Relaxed crystal structures

Mg2Ni3O8 (R-3m), relaxed in r2SCAN+U:
{"group": "R-3m", "cell": {"a": 5.652, "c": 14.596}, "sites": [["Mg", "3a", 0, 0, 0], ["Mg", "3b", 0, 0, 0.5], ["Ni", "9d", 0.5, 0, 0.5], ["O", "6c", 0, 0, 0.2313], ["O", "18h", 0.1541, 0.8459, 0.0976]]}
